Relaxed surfaces of NaVO2 (R-3m)

Miller indices refer to the conventional cell with roughly a = 3.0 Å, c = 16.1 Å. A slab's termination, or an adsorbate's site, needn't be the most stable one. Unless it was free, the lattice is the bulk crystal's, which may come from another functional.

A (10-14) slab with H added as an adsorbate (HNa32O64V32, net moment 1 μB), relaxed in r2SCAN+U with the first 32 atoms held:
129
Lattice="5.9414 0 0 0 25.4658 0 0 0 21.6803" pbc="T T F"
Na 0 2.828 6.12
Na 2.967 2.827 6.12
Na 2.97 9.194 6.119
Na 5.938 9.195 6.121
Na 2.968 15.561 6.12
Na 5.94 15.561 6.119
Na 2.968 21.927 6.12
Na 5.939 21.927 6.12
O 1.484 4.715 6.167
O 4.454 4.713 6.168
O 1.482 11.08 6.167
O 4.453 11.081 6.167
O 1.483 17.447 6.167
O 4.453 17.447 6.167
O 1.483 23.812 6.168
O 4.454 23.814 6.168
O 1.483 1.011 6.399
O 4.454 1.014 6.411
V 2.97 5.974 6.398
V 5.938 5.974 6.398
O 1.482 7.381 6.41
O 4.455 7.378 6.4
V 2.968 12.341 6.397
V 5.939 12.34 6.397
O 1.483 13.745 6.403
O 4.454 13.746 6.405
V 2.968 18.707 6.397
V 5.939 18.707 6.398
O 1.483 20.112 6.403
O 4.454 20.113 6.407
V 2.967 25.073 6.398
V 5.94 25.073 6.398
O 2.971 6.128 8.401
O 5.937 6.127 8.405
O 2.967 12.486 8.403
O 5.94 12.487 8.403
O 2.968 18.845 8.403
O 5.94 18.844 8.403
O 0.001 25.213 8.401
O 2.967 25.207 8.402
V 1.487 1.127 8.493
V 4.451 1.129 8.493
Na 1.485 4.267 8.501
Na 4.453 4.263 8.503
V 1.481 7.51 8.472
V 4.456 7.51 8.473
Na 1.483 10.642 8.48
Na 4.454 10.643 8.48
V 1.483 13.869 8.477
V 4.453 13.869 8.476
Na 1.484 17.003 8.48
Na 4.453 17.003 8.48
V 1.482 20.228 8.477
V 4.454 20.228 8.476
Na 1.482 23.367 8.478
Na 4.456 23.368 8.478
O 0.002 2.487 8.593
O 2.966 2.479 8.598
O 2.97 8.855 8.592
O 5.937 8.856 8.583
O 2.968 15.215 8.588
O 5.94 15.216 8.592
O 2.968 21.574 8.594
O 5.94 21.573 8.59
O 1.479 1.135 10.602
O 4.461 1.142 10.592
O 1.477 7.58 10.583
O 4.459 7.581 10.59
O 1.484 13.93 10.588
O 4.452 13.929 10.586
O 1.481 20.277 10.587
O 4.456 20.277 10.585
V 0.006 2.52 10.661
V 2.962 2.546 10.71
Na 2.969 5.813 10.653
Na 5.938 5.802 10.686
V 2.969 8.924 10.701
V 5.938 8.928 10.697
Na 2.968 12.148 10.694
Na 5.939 12.15 10.694
V 2.968 15.275 10.7
V 5.939 15.275 10.7
Na 2.968 18.499 10.695
Na 5.94 18.496 10.695
V 2.969 21.624 10.699
V 5.94 21.624 10.698
Na 2.969 24.849 10.67
Na 5.941 24.85 10.682
O 1.453 3.991 10.835
O 4.485 3.985 10.832
O 1.481 10.307 10.775
O 4.456 10.308 10.775
O 1.484 16.657 10.776
O 4.452 16.656 10.776
O 1.48 23.002 10.777
O 4.457 23.002 10.776
V 4.381 4.156 12.74
V 1.557 4.158 12.751
O 2.968 9.056 12.772
O 5.939 9.05 12.782
V 1.482 10.457 12.782
V 4.454 10.457 12.782
O 2.969 15.395 12.778
O 5.939 15.394 12.773
V 1.484 16.799 12.783
V 4.453 16.799 12.783
O 2.969 21.739 12.774
O 5.94 21.738 12.781
V 1.48 23.139 12.78
V 4.458 23.138 12.78
Na 4.404 0.767 12.949
O 2.966 5.484 12.932
Na 1.539 0.77 12.962
O 0.005 2.551 12.973
O 2.972 2.785 12.972
O 2.968 11.714 13.013
O 5.939 11.715 13.015
O 2.969 18.058 13.015
O 5.939 18.056 13.016
O 2.969 24.4 13.003
O 5.939 24.404 13.014
O 5.934 5.254 13.15
Na 1.481 7.261 13.063
Na 4.454 7.259 13.064
Na 1.484 13.591 13.061
Na 4.453 13.591 13.06
Na 1.483 19.933 13.059
Na 4.455 19.932 13.059
H 5.918 2.577 13.933
